Relaxed structures from a DFT study of Si on Pd's site paired with one Pd vacancy in Pd2Si (P-62m)

They can include metastable forms and reference structures, such as a clean host or a free molecule. Learned potentials proposed many of the starting structures, and made any amorphous part.

A periodic cell (Pd88Si46), relaxed in r2SCAN:
134
Lattice="0 -11.2088 0 9.7071 5.6044 0 0 0 17.506" pbc="T T T"
Si 6.532 -3.718 0.022
Si 3.259 -1.878 0.04
Pd 4.76 0.001 0.041
Si 3.261 1.881 0.044
Si 6.533 3.714 0.015
Pd 4.177 -7.014 0.177
Pd 4.17 -4.188 0.172
Si 9.659 -5.603 1.646
Pd 8.433 -3.403 1.617
Pd 8.421 3.412 1.616
Pd 1.798 -7.757 1.745
Pd 1.787 -3.458 1.747
Pd 2.516 -0.004 1.741
Si 6.539 -0.002 1.738
Pd 9.085 -0.009 1.743
Si 2.912 -5.603 1.757
Si 5.643 -5.591 1.813
Pd 5.262 -2.196 1.754
Pd 5.269 2.197 1.752
Pd 7.803 -5.6 3.253
Si 3.202 -9.348 3.427
Pd 4.133 -7.029 3.353
Pd 4.127 -4.176 3.359
Si 3.197 -1.857 3.43
Pd 4.753 0.003 3.447
Pd 0.785 -9.746 3.456
Pd 0.78 -1.465 3.455
Pd 7.353 -1.462 3.507
Pd 7.359 1.458 3.503
Pd 1.497 -5.608 3.646
Si 6.462 -3.637 3.615
Si 9.702 -1.88 3.595
Si 9.704 1.876 3.6
Si 6.47 3.638 3.595
Pd 2.1 -7.895 5.196
Si 3.315 -5.607 5.247
Si 9.653 -5.605 5.206
Pd 8.374 -3.475 5.216
Pd 2.089 -3.32 5.198
Pd 5.089 -2.189 5.193
Pd 2.528 -0.005 5.197
Si 6.409 0.002 5.241
Pd 5.102 2.198 5.191
Pd 8.365 3.479 5.214
Pd 5.79 -5.605 5.252
Pd 8.974 -0.003 5.301
Pd 1.537 -5.607 6.913
Pd 0.836 -9.722 6.957
Si 3.217 -9.339 7.032
Pd 4.109 -7.085 7.027
Pd 7.992 -5.604 7.044
Pd 4.106 -4.123 7.024
Si 3.215 -1.868 7.032
Si 9.693 -1.866 6.985
Pd 0.833 -1.488 6.957
Pd 7.284 -1.511 6.969
Pd 4.738 0.003 6.988
Pd 7.288 1.509 6.971
Si 9.694 1.862 6.985
Si 6.469 -7.457 7.09
Si 6.466 -3.753 7.091
Pd 1.916 -7.787 8.725
Pd 1.912 -3.425 8.724
Si 0.029 0 8.748
Pd 2.537 -0.002 8.729
Si 6.47 -0.001 8.74
Pd 9.018 -0.004 8.692
Si 3.191 -5.604 8.751
Pd 5.771 -5.602 8.797
Pd 8.47 -3.373 8.757
Pd 5.189 -2.188 8.765
Pd 5.194 2.191 8.768
Pd 8.468 3.374 8.758
Pd 0.88 -9.727 10.511
Si 0.003 -7.475 10.51
Pd 4.068 -7.095 10.496
Pd 1.504 -5.606 10.524
Pd 8.023 -5.604 10.491
Pd 4.066 -4.112 10.496
Si 0.004 -3.735 10.511
Si 6.475 -3.73 10.497
Si 3.24 -1.864 10.522
Pd 0.88 -1.483 10.511
Pd 7.34 -1.468 10.504
Pd 4.755 0.001 10.521
Pd 7.343 1.465 10.504
Si 3.241 1.865 10.521
Si 6.477 3.729 10.497
Pd 5.798 -5.603 12.198
Pd 8.461 -3.386 12.248
Pd 5.206 -2.205 12.25
Pd 5.21 2.206 12.248
Pd 8.46 3.386 12.246
Pd 1.976 -7.808 12.294
Si 3.24 -5.605 12.259
Pd 1.973 -3.404 12.295
Si 0.031 0 12.268
Pd 2.532 0 12.309
Si 6.488 -0.001 12.275
Pd 9.02 -0.003 12.322
Si 6.505 -7.45 13.946
Si 6.503 -3.761 13.949
Si 3.243 -9.329 14.004
Si 0.013 -7.451 13.988
Pd 4.165 -7.061 14
Pd 8.02 -5.605 13.969
Pd 4.162 -4.148 14.001
Si 0.016 -3.76 13.989
Si 3.243 -1.879 14.004
Pd 4.769 0.002 14.001
Pd 0.83 -9.694 14.071
Pd 1.577 -5.607 14.078
Pd 0.83 -1.515 14.068
Pd 7.315 -1.52 14.051
Pd 7.317 1.517 14.051
Pd 2.569 -0.003 15.741
Pd 9.011 -0.004 15.693
Pd 2.155 -7.867 15.797
Si 3.374 -5.605 15.78
Si 9.673 -5.605 15.794
Pd 2.146 -3.346 15.794
Pd 5.126 -2.216 15.818
Si 6.414 0 15.751
Pd 5.132 2.219 15.82
Pd 5.909 -5.603 15.887
Pd 8.285 -3.581 15.872
Pd 8.286 3.577 15.869
Pd 1.513 -5.607 17.362
Si 9.702 -1.886 17.372
Si 9.704 1.883 17.372
Pd 0.858 -9.731 17.468
Pd 0.855 -1.48 17.47
Pd 7.344 -1.449 17.463
Pd 7.349 1.444 17.464

A periodic cell (Pd88Si46), relaxed in r2SCAN:
134
Lattice="0 -11.2088 0 9.7071 5.6044 0 0 0 17.506" pbc="T T T"
Pd 8.723 -3.284 1.495
Si 0.038 -11.166 1.643
Pd 1.853 -7.877 1.551
Pd 4.946 -2.036 1.633
Pd 8.918 -0.272 1.597
Si 6.469 -0.034 1.649
Pd 2.517 0.153 1.574
Pd 5.771 -5.941 1.691
Si 3.233 -5.61 1.708
Pd 2.073 -3.351 1.738
Pd 5.296 2.273 1.684
Pd 8.421 3.449 1.722
Si 6.475 -3.752 2.228
Pd 0.881 -9.762 3.417
Pd 3.955 -7.148 3.419
Pd 1.48 -5.591 3.393
Pd 7.908 -5.41 3.433
Si 0.028 -3.698 3.446
Si 9.69 -1.874 3.397
Si 3.212 -1.846 3.423
Pd 7.202 -1.705 3.405
Pd 0.851 -1.447 3.426
Pd 4.772 0.084 3.404
Pd 7.408 1.407 3.411
Si 6.495 3.662 3.409
Pd 4.306 -4.133 3.461
Si 3.208 1.842 3.456
Si 6.455 -3.759 4.994
Pd 8.369 3.482 5.148
Si 0.011 -11.192 5.195
Pd 1.839 -7.786 5.206
Pd 5.758 -5.989 5.183
Si 3.189 -5.646 5.174
Pd 2.062 -3.393 5.155
Pd 8.722 -3.242 5.234
Pd 4.911 -2.004 5.211
Pd 8.973 -0.161 5.185
Pd 2.566 -0.036 5.201
Si 6.47 0.005 5.178
Pd 5.288 2.265 5.164
Pd 7.927 -5.492 6.943
Pd 4.225 -4.149 6.914
Si 0 -3.735 6.929
Pd 0.817 -1.506 6.922
Pd 7.37 1.456 6.924
Pd 0.912 -9.786 7.008
Si 3.223 -9.346 7.032
Si 0.016 -7.446 7.033
Pd 3.997 -7.129 6.968
Pd 1.521 -5.553 6.954
Si 3.202 -1.856 6.991
Pd 7.231 -1.587 6.976
Pd 4.777 0.101 6.979
Si 6.47 3.693 6.999
Si 6.456 -3.737 7.786
Pd 1.881 -7.768 8.739
Pd 5.751 -5.823 8.739
Si 3.229 -5.598 8.712
Pd 2.045 -3.362 8.699
Pd 4.994 -2.084 8.742
Pd 2.558 -0.114 8.732
Si 0.001 -0.039 8.713
Si 6.47 0.032 8.718
Pd 8.997 -0.043 8.708
Pd 5.277 2.268 8.732
Pd 8.399 3.422 8.695
Pd 8.609 -3.324 8.75
Pd 0.893 -9.766 10.482
Si 3.229 -9.34 10.514
Si 0.01 -7.453 10.514
Pd 4.042 -7.111 10.513
Pd 1.525 -5.557 10.462
Pd 7.979 -5.587 10.475
Pd 4.123 -4.14 10.502
Pd 0.82 -1.501 10.486
Pd 7.283 -1.505 10.462
Pd 4.766 0.066 10.505
Pd 7.354 1.469 10.494
Si 9.701 1.872 10.467
Si 6.468 3.709 10.548
Si 3.213 -1.858 10.553
Si 6.465 -3.746 10.718
Pd 1.892 -7.774 12.231
Si 3.2 -5.613 12.247
Pd 8.478 -3.382 12.209
Pd 5.145 -2.15 12.238
Pd 2.541 -0.033 12.25
Pd 9.021 -0.035 12.228
Si 9.699 5.597 12.243
Pd 5.774 -5.692 12.264
Pd 1.946 -3.392 12.255
Si 6.475 0.009 12.256
Pd 5.27 2.235 12.29
Pd 8.423 3.414 12.279
Si 6.456 -3.74 13.92
Pd 0.839 -9.714 13.982
Pd 4.029 -7.106 14
Pd 1.503 -5.588 14.027
Pd 8.004 -5.546 14.027
Pd 4.102 -4.122 13.977
Si 0.02 -3.699 14.009
Si 3.219 -1.865 13.966
Si 9.699 -1.857 13.955
Pd 7.314 -1.521 13.99
Pd 0.858 -1.437 14.038
Pd 4.744 0.003 14.043
Pd 7.388 1.433 14.018
Si 3.218 1.857 13.979
Si 6.487 3.72 14.014
Pd 5.772 -5.682 15.715
Si 3.229 -5.594 15.736
Pd 2.01 -3.368 15.732
Pd 5.288 2.256 15.703
Pd 8.44 3.412 15.734
Si 0.024 -11.12 15.802
Pd 1.875 -7.854 15.831
Pd 5.26 -2.178 15.778
Pd 8.98 -0.18 15.825
Si 6.523 -0.046 15.775
Pd 2.47 0.208 15.844
Pd 8.608 -3.28 15.893
Si 6.551 -3.679 17.143
Si 3.229 -1.82 17.342
Si 0.053 -7.451 17.411
Pd 4.035 -7.108 17.432
Pd 4.785 0.073 17.411
Si 6.476 3.696 17.378
Si 3.156 -9.313 17.457
Pd 7.997 -5.556 17.463
Pd 1.535 -5.53 17.492
Pd 4.183 -4.135 17.48
Pd 0.857 -1.465 17.468
Pd 7.377 1.439 17.473
Si 9.704 1.884 17.497

A periodic cell (Pd88Si46), relaxed in r2SCAN:
134
Lattice="0 -11.2088 0 9.7071 5.6044 0 0 0 17.506" pbc="T T T"
Si 0.009 -7.472 0.037
Pd 1.522 -5.539 0.013
Si 3.185 1.833 0.003
Pd 0.792 -9.753 0.097
Pd 7.307 -1.713 0.225
Pd 5.854 -5.826 1.55
Pd 8.277 3.558 1.624
Pd 1.831 -7.725 1.744
Si 3.255 -5.561 1.734
Pd 4.889 -2.044 1.733
Pd 2.564 -0.094 1.724
Pd 5.292 2.261 1.701
Si 9.655 5.544 1.7
Pd 2.09 -3.343 1.758
Pd 9.025 -0.096 1.789
Si 6.463 0.021 1.753
Si 6.671 -3.637 2.059
Pd 0.839 -9.767 3.345
Si 3.188 -9.322 3.39
Si 0.048 -7.434 3.441
Pd 4.055 -7.1 3.413
Pd 7.891 -5.355 3.386
Pd 7.264 -1.692 3.394
Si 6.494 3.75 3.427
Pd 1.571 -5.537 3.513
Pd 4.353 -4.141 3.485
Si 3.191 -1.85 3.486
Pd 0.784 -1.508 3.477
Pd 4.771 0.127 3.483
Pd 7.383 1.493 3.472
Si 0.019 -3.745 3.596
Si 6.478 -3.724 4.843
Si 0.002 -11.165 5.195
Pd 1.94 -7.839 5.187
Si 3.281 -5.634 5.218
Pd 2.104 -3.356 5.222
Pd 8.741 -3.233 5.21
Pd 4.929 -2.002 5.232
Pd 8.97 -0.128 5.188
Pd 2.543 -0.02 5.197
Si 6.464 0.04 5.215
Pd 5.281 2.303 5.239
Pd 8.324 3.536 5.21
Pd 5.796 -5.937 5.252
Pd 1.525 -5.577 6.929
Pd 0.819 -1.484 6.939
Pd 0.911 -9.764 7.016
Si 3.23 -9.334 7.013
Si 0.024 -7.455 7.036
Pd 4.01 -7.112 7.024
Pd 7.968 -5.475 6.999
Pd 4.21 -4.134 6.979
Si 0.017 -3.73 6.968
Si 3.206 -1.839 7.032
Pd 7.258 -1.569 6.971
Pd 4.771 0.097 6.996
Pd 7.385 1.459 6.967
Si 6.486 3.708 7.058
Si 6.477 -3.726 7.696
Si 3.198 -5.6 8.736
Pd 1.988 -3.389 8.701
Pd 9.021 -0.066 8.736
Si 0.023 -0.016 8.743
Si 6.482 0.015 8.737
Pd 8.421 3.422 8.716
Pd 1.864 -7.76 8.775
Pd 5.761 -5.78 8.761
Pd 8.604 -3.311 8.791
Pd 5.044 -2.084 8.757
Pd 2.557 -0.086 8.754
Pd 5.274 2.255 8.752
Pd 0.904 -9.772 10.53
Pd 4.052 -7.105 10.516
Pd 7.989 -5.593 10.484
Pd 1.534 -5.549 10.521
Pd 4.117 -4.128 10.485
Si 0 -3.736 10.489
Si 3.219 -1.858 10.544
Pd 0.829 -1.509 10.502
Pd 7.288 -1.499 10.513
Pd 4.764 0.054 10.525
Pd 7.357 1.467 10.494
Si 3.237 1.869 10.545
Si 6.47 3.71 10.537
Si 0.019 -7.456 10.568
Si 6.467 -3.74 10.679
Pd 8.478 -3.404 12.223
Pd 9.017 -0.011 12.247
Pd 1.923 -7.786 12.254
Pd 5.774 -5.663 12.259
Si 3.249 -5.591 12.268
Pd 2.02 -3.354 12.299
Pd 5.117 -2.168 12.268
Pd 2.545 -0.092 12.294
Si 6.47 0.019 12.271
Pd 5.26 2.223 12.287
Pd 8.416 3.404 12.276
Si 9.705 5.569 12.266
Si 0.011 -7.472 13.949
Si 6.481 -3.737 13.917
Pd 0.844 -9.746 13.997
Pd 4.055 -7.119 14.012
Pd 1.524 -5.585 14.001
Pd 7.98 -5.569 14.029
Si 0.019 -3.733 13.981
Pd 7.323 -1.518 13.969
Pd 4.772 0.013 14.041
Si 3.217 1.846 14.016
Si 6.488 3.706 13.987
Pd 4.141 -4.153 14.058
Si 3.22 -1.867 14.06
Pd 0.804 -1.481 14.078
Pd 7.39 1.447 14.062
Pd 1.974 -3.404 15.742
Pd 5.274 2.231 15.748
Pd 1.839 -7.8 15.774
Pd 5.82 -5.833 15.821
Si 3.203 -5.654 15.758
Si 9.637 -5.565 15.834
Pd 8.492 -3.403 15.827
Pd 5.221 -2.182 15.77
Pd 9.011 -0.191 15.799
Si 6.526 -0.073 15.784
Pd 2.521 0.034 15.77
Pd 8.314 3.521 15.863
Si 6.522 -3.923 17.078
Si 3.233 -1.86 17.374
Si 6.457 3.651 17.432
Pd 3.988 -7.153 17.494
Pd 4.152 -4.151 17.452
Si 0.005 -3.712 17.492
Pd 0.826 -1.49 17.481
Pd 4.781 0.052 17.458
Pd 7.394 1.394 17.496

A periodic cell (Pd88Si46), relaxed in r2SCAN:
134
Lattice="0 -11.2088 0 9.7071 5.6044 0 0 0 17.506" pbc="T T T"
Pd 0.763 -1.478 0.016
Si 3.292 -9.261 0.077
Si 3.211 -1.86 0.084
Pd 4.756 0.041 0.079
Pd 4.262 -6.865 0.172
Pd 7.825 -5.54 0.228
Pd 5.186 -2.375 1.565
Si 0.027 -11.14 1.744
Pd 1.959 -7.795 1.709
Si 3.055 -5.543 1.711
Si 5.684 -5.055 1.651
Pd 2.001 -3.385 1.657
Pd 8.713 -3.167 1.722
Si 6.545 -0.067 1.731
Pd 9.059 -0.092 1.743
Pd 2.513 -0.025 1.73
Pd 5.321 2.247 1.744
Pd 8.421 3.326 1.766
Pd 7.747 -5.527 3.207
Pd 4.131 -7.022 3.365
Pd 4.127 -4.144 3.42
Pd 4.759 -0.033 3.377
Si 3.274 1.888 3.415
Pd 0.905 -9.749 3.524
Pd 1.524 -5.592 3.55
Si 3.188 -1.869 3.462
Pd 0.798 -1.495 3.466
Pd 7.283 -1.517 3.525
Pd 7.344 1.403 3.523
Si 6.474 3.64 3.516
Si 0.015 -7.472 3.565
Si 9.69 1.852 3.567
Si 6.433 -3.662 3.927
Pd 2.076 -7.851 5.221
Pd 5.779 -5.68 5.244
Si 3.279 -5.628 5.245
Pd 2.017 -3.374 5.241
Pd 8.5 -3.424 5.21
Pd 5.013 -2.129 5.244
Pd 2.57 -0.112 5.23
Si 6.387 -0.002 5.244
Pd 5.116 2.191 5.179
Pd 8.317 3.51 5.166
Si 9.677 5.586 5.202
Pd 9.011 -0.034 5.274
Pd 7.318 1.5 6.945
Pd 0.874 -9.748 6.957
Si 3.235 -9.331 7.036
Si 0.006 -7.486 6.995
Pd 4.118 -7.091 7.034
Pd 1.542 -5.621 6.956
Pd 7.99 -5.578 7.012
Pd 4.113 -4.134 7.018
Pd 0.793 -1.503 6.974
Pd 7.293 -1.517 6.954
Pd 4.751 0.036 7.037
Si 9.703 1.846 6.982
Si 6.466 -3.75 7.13
Si 3.197 -1.863 7.065
Si 6.487 3.745 7.06
Pd 1.948 -7.81 8.733
Pd 1.92 -3.42 8.722
Pd 8.493 -3.368 8.745
Pd 2.525 -0.033 8.734
Si 6.498 0.01 8.741
Pd 9.013 -0.01 8.695
Si -0.001 -11.206 8.753
Si 3.217 -5.611 8.757
Pd 5.784 -5.614 8.806
Pd 5.19 -2.188 8.752
Pd 5.263 2.233 8.787
Pd 8.395 3.411 8.777
Pd 0.888 -9.73 10.507
Si 0.002 -7.479 10.5
Pd 4.064 -7.089 10.518
Pd 1.5 -5.612 10.5
Pd 8.018 -5.563 10.538
Pd 4.052 -4.103 10.495
Si 0.005 -3.741 10.499
Si 6.457 -3.726 10.502
Si 3.226 -1.851 10.492
Pd 0.856 -1.484 10.503
Pd 7.332 -1.487 10.501
Pd 4.759 0.01 10.491
Pd 7.364 1.445 10.532
Si 3.246 1.872 10.502
Si 6.486 3.733 10.537
Pd 5.766 -5.577 12.204
Pd 5.178 -2.18 12.244
Pd 5.212 2.206 12.233
Pd 8.448 3.392 12.239
Pd 1.933 -7.79 12.31
Si 3.194 -5.599 12.265
Pd 1.914 -3.428 12.276
Pd 8.544 -3.322 12.293
Pd 9.029 -0.078 12.337
Si 0.049 0.019 12.276
Pd 2.539 -0.012 12.286
Si 6.476 -0.027 12.273
Pd 8.001 -5.591 13.947
Si 6.466 -3.756 13.876
Si 6.496 3.744 13.898
Si 3.254 -9.302 13.997
Pd 4.15 -7.046 13.99
Pd 4.104 -4.105 13.985
Si 3.208 -1.864 13.962
Pd 0.814 -1.526 14.049
Pd 4.748 0.034 14.01
Pd 7.304 1.489 14.018
Si 9.694 1.833 13.973
Pd 0.893 -9.731 14.099
Si 0.011 -7.474 14.085
Pd 1.567 -5.594 14.117
Pd 7.265 -1.525 14.083
Pd 9.007 0.002 15.706
Pd 2.197 -7.85 15.822
Si 9.65 -5.635 15.785
Si 3.358 -5.537 15.816
Pd 5.794 -5.473 15.757
Pd 8.419 -3.475 15.791
Pd 2.571 -0.169 15.781
Si 6.39 0.028 15.76
Pd 5.167 2.264 15.84
Pd 8.317 3.482 15.786
Pd 2.193 -3.321 15.902
Pd 4.968 -2.169 15.867
Si 6.354 -3.629 17.227
Pd 0.911 -9.749 17.434
Si 0.021 -7.491 17.36
Pd 1.536 -5.596 17.404
Si 0.019 -3.75 17.437
Pd 7.318 -1.485 17.429
Pd 7.374 1.417 17.488
Si 6.537 3.649 17.503

A periodic cell (Pd88Si46), relaxed in r2SCAN:
134
Lattice="0 -11.2088 0 9.7071 5.6044 0 0 0 17.506" pbc="T T T"
Si 0.086 -7.456 -0.001
Pd 1.547 -5.579 -0.001
Pd 7.928 -5.403 -0.001
Pd 4.317 -4.162 -0.001
Si 0.025 -3.72 -0.001
Si 3.214 -1.827 -0.001
Pd 7.191 -1.725 -0.001
Pd 0.862 -1.456 -0.001
Pd 4.806 0.052 -0.001
Pd 7.389 1.431 -0.001
Si 6.494 3.655 0
Si 6.499 -3.782 1.407
Pd 2.051 -7.914 1.522
Si 3.273 -5.699 1.65
Pd 2.514 0.209 1.602
Pd 5.178 2.305 1.611
Si 0.062 -11.123 1.653
Pd 5.708 -6.006 1.657
Pd 2.088 -3.383 1.707
Pd 8.82 -3.257 1.671
Pd 8.978 -0.157 1.709
Si 6.464 -0.016 1.731
Pd 8.393 3.483 1.687
Pd 4.92 -2.054 1.783
Pd 1.533 -5.625 3.393
Pd 7.949 -5.498 3.42
Si 0.024 -3.739 3.355
Pd 0.848 -1.467 3.397
Pd 7.352 1.479 3.415
Pd 0.898 -9.752 3.515
Pd 4.001 -7.136 3.484
Pd 4.181 -4.183 3.477
Si 3.203 -1.876 3.541
Pd 7.262 -1.577 3.486
Pd 4.751 0.1 3.477
Si 6.465 3.714 3.507
Si 3.208 -9.339 3.567
Si 0.009 -7.469 3.557
Si 6.45 -3.751 4.158
Si 3.193 -5.631 5.221
Pd 1.946 -3.417 5.17
Pd 5.045 -2.092 5.234
Pd 2.547 -0.089 5.239
Si 0.002 -0.036 5.212
Si 6.475 0.045 5.209
Pd 9.02 -0.004 5.189
Pd 5.28 2.268 5.245
Pd 8.422 3.417 5.174
Pd 1.887 -7.777 5.271
Pd 5.761 -5.803 5.251
Pd 8.567 -3.363 5.271
Pd 0.884 -9.765 7.019
Si 0.006 -7.46 7.028
Pd 4.048 -7.104 7.034
Pd 1.521 -5.562 6.997
Pd 7.989 -5.598 6.987
Pd 4.11 -4.13 6.95
Si 3.217 -1.865 7.018
Pd 0.824 -1.508 6.975
Pd 7.301 -1.497 6.958
Pd 4.766 0.043 7.008
Pd 7.362 1.459 6.984
Si 9.704 1.867 6.967
Si 6.475 3.71 7.043
Si 6.474 -3.742 7.106
Si 3.23 1.865 7.066
Pd 1.884 -7.766 8.752
Si 3.228 -5.567 8.752
Pd 5.767 -5.619 8.752
Pd 2.004 -3.368 8.752
Pd 8.464 -3.385 8.752
Pd 5.167 -2.189 8.752
Pd 2.541 -0.087 8.752
Pd 9.013 -0.052 8.752
Si 6.49 -0.015 8.752
Pd 5.269 2.224 8.752
Pd 8.421 3.394 8.752
Si 9.7 5.574 8.752
Si 6.474 -3.742 10.399
Si 3.23 1.864 10.438
Pd 0.884 -9.765 10.485
Si 0.006 -7.46 10.476
Pd 4.048 -7.104 10.47
Pd 1.521 -5.563 10.507
Pd 7.989 -5.599 10.517
Si 3.217 -1.865 10.486
Pd 0.824 -1.508 10.529
Pd 7.301 -1.497 10.545
Pd 4.766 0.043 10.496
Pd 7.362 1.459 10.52
Si 9.704 1.867 10.536
Si 6.475 3.709 10.461
Pd 4.11 -4.13 10.553
Pd 1.887 -7.777 12.233
Pd 8.567 -3.364 12.233
Pd 5.761 -5.804 12.253
Si 3.192 -5.631 12.283
Pd 1.946 -3.417 12.334
Pd 5.045 -2.093 12.27
Pd 2.547 -0.09 12.264
Si 0.002 -0.037 12.292
Si 6.476 0.044 12.294
Pd 9.02 -0.006 12.315
Pd 5.28 2.268 12.258
Pd 8.423 3.416 12.329
Si 6.45 -3.752 13.347
Si 3.208 -9.341 13.934
Si 0.009 -7.47 13.948
Pd 0.898 -9.753 13.989
Pd 4.001 -7.136 14.02
Pd 4.181 -4.183 14.028
Si 3.203 -1.876 13.963
Pd 7.262 -1.578 14.019
Pd 4.752 0.099 14.027
Si 6.465 3.713 13.997
Pd 1.533 -5.626 14.112
Pd 7.949 -5.499 14.084
Si 0.024 -3.739 14.149
Pd 0.848 -1.468 14.107
Pd 7.353 1.478 14.088
Pd 4.921 -2.054 15.721
Pd 5.708 -6.008 15.847
Pd 2.088 -3.383 15.797
Pd 8.821 -3.258 15.833
Pd 8.978 -0.157 15.795
Si 6.465 -0.016 15.773
Pd 8.393 3.482 15.817
Si 0.062 -11.124 15.851
Si 3.273 -5.699 15.854
Pd 2.515 0.205 15.9
Pd 5.181 2.304 15.892
Pd 2.047 -7.913 15.979
Si 6.499 -3.783 16.097
Si 3.291 -9.269 17.502

A periodic cell (Pd88Si46), relaxed in r2SCAN:
134
Lattice="0 -11.2088 0 9.7071 5.6044 0 0 0 17.506" pbc="T T T"
Pd 0.774 -9.678 0.011
Pd 4.256 -7.03 0.026
Pd 7.88 -5.799 0.05
Si 6.436 -3.693 0.006
Pd 0.988 -1.433 0.009
Pd 4.748 -0.125 0.01
Pd 7.209 1.66 0.002
Si 0.004 -7.42 0.058
Pd 1.561 -5.556 0.056
Pd 7.343 -1.464 0.058
Pd 2.042 -7.787 1.747
Si 6.462 -7.41 1.739
Si 3.288 -5.514 1.747
Pd 5.634 -5.165 1.748
Pd 8.312 -3.521 1.746
Pd 2.325 -3.334 1.747
Pd 5.122 -2.368 1.747
Si 0.031 -0.011 1.747
Si 6.439 0.025 1.747
Pd 2.559 0.203 1.748
Pd 8.974 0.162 1.747
Pd 4.907 2.035 1.749
Pd 8.768 3.234 1.749
Si 0.004 -7.42 3.435
Pd 7.882 -5.796 3.445
Pd 1.561 -5.556 3.438
Pd 7.342 -1.465 3.435
Pd 0.773 -9.678 3.483
Si 3.175 -9.34 3.513
Pd 4.252 -7.029 3.469
Si 0.049 -3.727 3.538
Si 6.436 -3.694 3.491
Si 3.33 -2.02 3.537
Pd 0.988 -1.433 3.487
Pd 4.747 -0.126 3.486
Pd 7.21 1.655 3.494
Si 6.437 -7.451 4.575
Pd 2 -7.776 5.182
Si 3.261 -5.531 5.155
Pd 5.705 -5.259 5.174
Pd 8.314 -3.483 5.191
Pd 2.109 -3.37 5.164
Pd 5.208 -2.324 5.165
Si 0.005 0.004 5.207
Si 6.448 -0.033 5.207
Pd 8.99 0.072 5.179
Pd 2.553 0.157 5.244
Pd 4.945 2.046 5.244
Pd 8.681 3.292 5.254
Pd 1.53 -5.591 6.926
Si 9.705 -1.832 6.907
Pd 0.784 -9.684 6.953
Si 3.189 -9.341 7.028
Pd 4.135 -7.061 6.951
Pd 7.96 -5.674 6.968
Pd 4.048 -4.114 7.04
Si 0.007 -3.741 7.044
Pd 7.344 -1.471 6.951
Pd 0.916 -1.444 6.995
Pd 4.762 -0.09 6.999
Pd 7.274 1.514 6.965
Si 6.467 -3.724 7.051
Si 3.237 -1.889 7.069
Si 6.455 3.721 7.384
Pd 1.946 -7.798 8.705
Si 3.2 -5.622 8.735
Si 9.703 -5.579 8.728
Pd 8.385 -3.416 8.73
Si 6.477 -0.014 8.735
Pd 9.017 0.03 8.718
Pd 2.534 0.114 8.735
Pd 5.1 2.137 8.738
Pd 8.527 3.36 8.746
Pd 5.758 -5.544 8.769
Pd 1.896 -3.43 8.757
Pd 5.272 -2.247 8.766
Pd 0.807 -9.697 10.501
Si 3.197 -9.349 10.5
Si 6.451 -7.472 10.497
Pd 4.081 -7.097 10.501
Pd 1.516 -5.633 10.5
Pd 7.991 -5.636 10.5
Pd 4.051 -4.12 10.499
Si 0.004 -3.741 10.5
Si 6.482 -3.718 10.499
Si 3.233 -1.875 10.499
Si 9.702 -1.859 10.501
Pd 0.888 -1.441 10.5
Pd 7.363 -1.449 10.5
Pd 4.752 -0.038 10.5
Pd 7.298 1.502 10.501
Pd 5.759 -5.539 12.231
Pd 1.897 -3.429 12.243
Pd 5.273 -2.248 12.234
Pd 1.946 -7.797 12.297
Si 3.2 -5.621 12.266
Si 9.703 -5.578 12.273
Pd 8.383 -3.417 12.271
Si 6.477 -0.016 12.266
Pd 9.017 0.029 12.283
Pd 2.535 0.115 12.266
Pd 5.096 2.134 12.263
Pd 8.529 3.36 12.254
Si 6.455 3.722 13.604
Si 3.237 -1.888 13.931
Pd 0.783 -9.684 14.049
Si 3.188 -9.341 13.973
Pd 4.137 -7.06 14.048
Pd 7.959 -5.676 14.034
Pd 4.048 -4.113 13.961
Si 0.008 -3.741 13.955
Si 6.467 -3.723 13.951
Pd 0.917 -1.443 14.005
Pd 4.763 -0.091 14.001
Pd 7.273 1.516 14.034
Pd 1.53 -5.591 14.075
Si 9.706 -1.832 14.095
Pd 7.345 -1.47 14.051
Pd 8.685 3.289 15.747
Pd 2.004 -7.776 15.818
Si 3.262 -5.531 15.846
Pd 5.704 -5.256 15.828
Pd 8.312 -3.485 15.811
Pd 2.108 -3.369 15.838
Pd 5.209 -2.324 15.837
Si 0.006 0.003 15.794
Si 6.449 -0.031 15.794
Pd 8.989 0.077 15.822
Pd 2.554 0.157 15.757
Pd 4.943 2.045 15.756
Si 6.438 -7.45 16.409
Si 3.176 -9.34 17.489
Si 0.05 -3.727 17.466
Si 3.33 -2.019 17.463
